Relaxed structures from a DFT study of the asymmetric 44.4° grain boundary (1 -11 5)/(-1 -1 1) (Σ21) in L12 Al3Sc

They can include metastable forms and reference structures, such as a clean host or a free molecule. Learned potentials proposed many of the starting structures, and made any amorphous part.

A form of the boundary (285 Al and 95 Sc atoms), relaxed in r2SCAN:
380
Lattice="10.0101 0 -0.0004 5.0051 20.2277 -0.0109 -3.4763 0.2828 32.8254" pbc="T T T"
Al 0 0 0
Al 5.005 0 0
Sc 2.503 10.114 0
Al 7.508 10.114 0
Al 5.845 13.827 0.3
Sc 10.851 13.829 0.292
Al 3.333 3.718 0.376
Al 8.334 3.715 0.38
Sc 9.185 17.545 0.634
Al 14.187 17.55 0.647
Al 6.668 7.428 0.714
Al 11.673 7.431 0.698
Sc 2.504 1.036 1.022
Al 7.508 1.033 1.034
Al 5.004 11.141 1.004
Al 10.013 11.144 0.988
Al 8.35 14.862 1.302
Al 13.351 14.859 1.308
Sc 10.84 4.746 1.39
Al 5.83 4.75 1.401
Al 4.161 8.457 1.724
Sc 9.175 8.463 1.707
Al 6.684 18.579 1.671
Al 11.683 18.58 1.676
Sc 7.515 12.17 1.992
Al 12.517 12.17 1.999
Al 5.003 2.073 2.063
Al 10.009 2.065 2.052
Sc 5.843 15.898 2.317
Al 10.841 15.891 2.325
Al 3.334 5.784 2.428
Al 8.334 5.781 2.423
Al 6.663 9.491 2.71
Al 11.683 9.487 2.724
Al 9.18 19.609 2.696
Sc 14.193 19.609 2.709
Al 5.01 13.199 2.997
Al 10.021 13.207 2.983
Al 2.505 3.1 3.078
Sc 7.495 3.104 3.089
Al 8.353 16.928 3.328
Al 13.353 16.929 3.33
Sc 5.822 6.823 3.43
Al 10.863 6.821 3.395
Al 1.686 0.411 3.718
Al 6.679 0.415 3.728
Sc 4.164 10.502 3.721
Al 9.166 10.517 3.704
Al 7.519 14.245 3.975
Sc 12.521 14.235 3.994
Al 4.993 4.15 4.14
Al 9.998 4.119 4.11
Al 8.32 7.831 4.428
Al 5.846 17.946 4.371
Sc 10.849 17.95 4.369
Al 3.329 7.822 4.57
Al 6.653 11.547 4.699
Al 11.684 11.551 4.717
Sc 4.179 1.46 4.77
Al 9.182 1.454 4.78
Al 5.015 15.279 4.999
Al 10.031 15.262 5.027
Sc 2.483 5.135 5.119
Al 7.444 5.166 5.155
Sc 10.813 8.891 5.408
Al 8.35 18.987 5.383
Al 13.361 19.001 5.437
Al 5.848 8.882 5.458
Sc 9.166 12.597 5.636
Al 4.166 12.573 5.68
Al 1.668 2.47 5.787
Al 6.691 2.473 5.798
Al 9.986 6.218 5.954
Sc 7.523 16.286 5.998
Al 12.558 16.332 6.001
Al 4.928 6.203 6.264
Al 8.293 9.928 6.392
Sc 5.871 19.968 6.387
Al 10.833 19.981 6.396
Al 3.299 9.851 6.541
Al 6.672 13.617 6.627
Al 11.655 13.599 6.708
Sc 9.141 3.522 6.858
Al 4.169 3.563 6.912
Al 9.989 17.303 7.058
Sc 7.513 7.229 7.227
Al 4.99 17.361 7.194
Al 8.381 0.82 7.443
Al 3.3 0.797 7.529
Sc 5.834 10.967 7.465
Al 10.892 10.997 7.455
Sc 4.181 14.638 7.625
Al 9.192 14.492 7.814
Al 6.5 4.524 7.926
Sc 2.341 7.188 7.872
Al 1.805 4.303 7.985
Al 4.942 8.279 8.04
Al 7.52 18.379 8.133
Sc 12.476 18.435 8.138
Al 9.816 8.619 8.197
Al 3.223 11.982 8.232
Al 0.886 1.764 8.333
Al 8.416 11.885 8.29
Sc 5.871 1.712 8.385
Al 9.644 5.836 8.469
Al 11.689 15.709 8.472
Al 6.664 15.787 8.569
Al 9.833 19.312 8.995
Al 6.037 13.304 9.305
Sc 9.224 16.552 9.827
Al 6.693 8.717 10.03
Sc 4.128 4.366 10.19
Al 6.657 6.009 10.202
Al 1.576 0.153 10.439
Al 3.947 1.423 10.419
Sc 9.023 1.564 10.431
Al 1.618 5.867 10.416
Al 4.042 7.294 10.377
Al 1.63 8.786 10.398
Sc 4.14 10.221 10.406
Al 9.21 10.236 10.399
Al 11.54 11.69 10.387
Al 1.581 3.003 10.525
Al 6.731 3.227 10.505
Sc 4.171 15.992 10.493
Al 4.152 18.885 10.454
Al 11.706 20.243 10.533
Al 9.093 4.455 10.563
Sc 9.155 7.39 10.637
Al 6.794 11.293 10.586
Al 3.779 13.16 10.561
Al 6.619 17.67 10.568
Sc 9 13.207 10.663
Al 11.515 14.518 10.72
Al 11.704 17.503 10.698
Al 6.974 15.099 10.997
Al 5.748 4.475 12.75
Sc 5.791 13.139 12.747
Al 8.254 20.325 12.75
Al 8.252 0.113 12.84
Sc 5.774 1.58 12.789
Al 3.285 2.988 12.769
Al 3.304 5.871 12.767
Al 8.27 5.907 12.846
Sc 5.787 7.365 12.753
Al 3.289 8.78 12.784
Sc 10.796 10.226 12.844
Al 3.259 11.667 12.84
Al 8.235 17.44 12.759
Al 10.674 18.903 12.8
Al 0.735 1.572 12.851
Al 8.287 3.01 12.858
Sc 0.784 4.47 12.856
Al 0.818 7.354 12.854
Al 8.272 8.822 12.868
Al 5.736 10.221 12.877
Al 8.295 11.663 12.927
Al 10.766 13.116 12.944
Al 3.252 14.59 12.913
Al 3.267 17.467 12.91
Sc 5.714 18.955 12.926
Sc 10.765 16.025 12.985
Al 5.662 16.075 13.022
Al 8.343 14.533 13.085
Al 4.933 0.146 15.199
Al -0.076 0.151 15.242
Sc 2.433 1.575 15.221
Al 7.434 1.569 15.185
Al -0.064 3.021 15.209
Al 4.93 3.017 15.154
Al 2.457 4.457 15.17
Sc 7.429 4.465 15.179
Al -0.072 5.916 15.195
Al 4.942 5.911 15.161
Sc 2.453 7.352 15.174
Al 7.433 7.353 15.193
Al 4.937 8.793 15.196
Al 9.944 8.8 15.217
Al 2.444 10.242 15.217
Sc 7.432 10.233 15.242
Al 4.946 11.7 15.21
Al 7.439 18.925 15.228
Sc 12.436 18.916 15.245
Al 9.94 11.685 15.267
Sc 2.436 13.128 15.253
Al 7.414 13.131 15.279
Al 4.942 14.563 15.272
Al 9.952 14.591 15.325
Al 2.443 16.027 15.282
Sc 7.433 16.045 15.299
Al 4.934 17.498 15.31
Al 9.928 17.486 15.258
Al 6.604 3.012 17.504
Sc 4.106 4.466 17.515
Al 9.096 4.483 17.532
Al 1.587 5.919 17.49
Al 6.597 5.947 17.542
Al 4.125 7.38 17.535
Al 1.599 8.826 17.547
Sc -0.897 1.594 17.57
Al 4.1 1.585 17.586
Al 1.611 3.025 17.556
Sc 9.103 7.383 17.561
Al 6.593 8.811 17.604
Sc 4.107 10.277 17.572
Al 9.095 10.268 17.597
Al 1.595 11.711 17.597
Al 6.602 11.717 17.618
Al 4.106 13.157 17.621
Sc 9.086 13.158 17.641
Al 11.611 14.594 17.619
Sc 4.11 16.046 17.635
Al 9.082 16.054 17.644
Al 11.603 17.489 17.605
Al 4.104 18.941 17.629
Sc 9.105 18.936 17.593
Al 6.606 20.365 17.615
Al 11.615 20.36 17.572
Al 6.597 14.6 17.653
Al 6.609 17.494 17.661
Al 3.195 5.977 19.729
Al 5.876 4.435 19.793
Sc 0.774 4.485 19.829
Sc 5.824 1.555 19.888
Al 8.272 3.044 19.904
Al 8.287 5.92 19.901
Al 0.773 7.394 19.87
Al 3.244 8.847 19.887
Al 5.803 10.29 19.937
Al 3.267 11.688 19.946
Al -1.718 0.17 19.985
Al 0.865 1.607 20.014
Al 8.28 8.844 19.974
Sc 0.743 10.285 19.97
Al 8.25 11.731 20.03
Al 10.721 13.156 19.96
Al 3.269 14.603 19.968
Al 8.235 14.64 20.047
Sc 10.755 16.041 19.958
Al 3.252 17.5 19.956
Al 8.254 17.522 20.045
Sc 5.765 18.93 20.025
Al 10.804 18.938 19.963
Al 3.285 0.185 20.064
Al 3.304 3.071 20.055
Sc 5.748 7.371 20.067
Sc 5.752 13.145 20.061
Al 5.791 16.035 20.064
Al 4.565 5.412 21.817
Al -0.165 3.007 22.116
Al 0.024 5.992 22.095
Al 4.92 2.84 22.246
Sc 2.539 7.304 22.151
Al 4.745 9.218 22.228
Sc 2.384 13.121 22.177
Al -0.167 0.267 22.281
Sc 7.367 4.519 22.321
Al 7.76 7.351 22.253
Al 2.446 16.056 22.251
Al 4.808 17.284 22.309
Al 9.958 17.507 22.289
Al 7.387 1.626 22.36
Al -0.001 8.821 22.427
Al 2.329 10.274 22.416
Sc 7.399 10.289 22.408
Al 9.909 11.725 22.416
Al 7.497 13.216 22.437
Al 9.921 14.643 22.398
Sc 2.516 18.947 22.383
Al 7.592 19.088 22.395
Al 9.963 20.358 22.375
Al 4.882 14.502 22.612
Sc 7.411 16.145 22.624
Al 4.846 11.793 22.784
Sc 2.315 3.958 22.987
Al 5.501 7.206 23.509
Al 1.706 1.198 23.819
Al 4.875 4.723 24.245
Al -0.15 4.802 24.342
Al 1.895 14.675 24.345
Sc 5.667 18.799 24.429
Al 3.123 8.625 24.524
Al 10.653 18.747 24.481
Al 8.316 8.529 24.582
Al 1.723 11.892 24.617
Sc -0.937 2.075 24.676
Al 4.019 2.131 24.681
Al 6.597 12.232 24.774
Al 9.734 16.207 24.829
Sc 9.198 13.323 24.942
Al 5.039 15.987 24.888
Al 2.347 6.018 25
Sc 7.358 5.872 25.189
Sc 5.705 9.543 25.35
Al 8.239 19.713 25.285
Al 0.647 9.513 25.359
Al 3.158 19.691 25.371
Al 6.549 3.149 25.62
Sc 4.025 13.282 25.587
Al 1.55 3.207 25.756
Al 7.37 16.948 25.902
Sc 2.398 16.989 25.956
Al -0.116 6.912 26.106
Al 4.867 6.893 26.187
Al 8.239 10.659 26.273
Al 0.706 0.53 26.418
Sc 5.668 0.543 26.427
Al 3.246 10.582 26.422
Al 6.611 14.308 26.55
Al -1.019 4.178 26.813
Sc 4.016 4.225 26.816
Al 1.553 14.292 26.86
Al 4.848 18.037 27.016
Al 9.871 18.04 27.027
Al 7.373 7.938 27.134
Sc 2.373 7.914 27.178
Al -1.822 1.51 27.378
Al 3.189 1.524 27.431
Sc 0.726 11.619 27.406
Al 5.691 11.629 27.356
Al 4.094 15.345 27.659
Sc 9.056 15.375 27.695
Al 1.508 5.249 27.787
Al 6.524 5.231 27.815
Al 2.357 19.057 28.034
Sc 7.36 19.051 28.044
Al -0.145 8.959 28.097
Al 4.886 8.963 28.115
Al 8.21 12.688 28.244
Sc 0.69 2.561 28.445
Al 5.693 2.564 28.443
Al 3.219 12.679 28.387
Al 1.541 16.392 28.704
Al 6.546 16.361 28.674
Sc -0.982 6.276 28.82
Al 4.02 6.265 28.839
Al 2.373 9.994 29.11
Sc 7.375 10.008 29.093
Al 4.859 20.096 29.086
Al 9.853 20.099 29.096
Al 0.676 13.69 29.419
Sc 5.717 13.687 29.384
Al -1.815 3.581 29.484
Al 3.186 3.583 29.486
Sc 4.044 17.406 29.725
Al 9.034 17.411 29.736
Al 1.518 7.304 29.832
Al 6.529 7.311 29.817
Sc -2.654 0.901 30.105
Al 2.358 0.902 30.118
Al -0.144 11.024 30.09
Al 4.876 11.02 30.104
Al 3.205 14.73 30.391
Al 8.204 14.727 30.386
Al 0.698 4.619 30.489
Sc 5.696 4.613 30.497
Al -0.978 8.34 30.815
Sc 4.024 8.34 30.822
Al 1.53 18.446 30.762
Al 6.536 18.438 30.751
Al -0.144 1.931 31.138
Al 4.855 1.931 31.143
Sc 2.364 12.048 31.107
Al 7.378 12.054 31.09
Sc 0.699 15.764 31.424
Al 5.709 15.76 31.413
Al 3.189 5.648 31.512
Al -1.812 5.652 31.506
Al 1.526 9.366 31.826
Al 6.535 9.37 31.81
Al 4.031 19.478 31.78
Sc 9.035 19.475 31.792
Al -0.134 13.079 32.116
Al 4.871 13.083 32.1
Al -2.648 2.96 32.167
Sc 2.354 2.965 32.18
Al 3.205 16.795 32.435
Al 8.206 16.793 32.438
Sc 0.688 6.681 32.522
Al 5.694 6.683 32.514
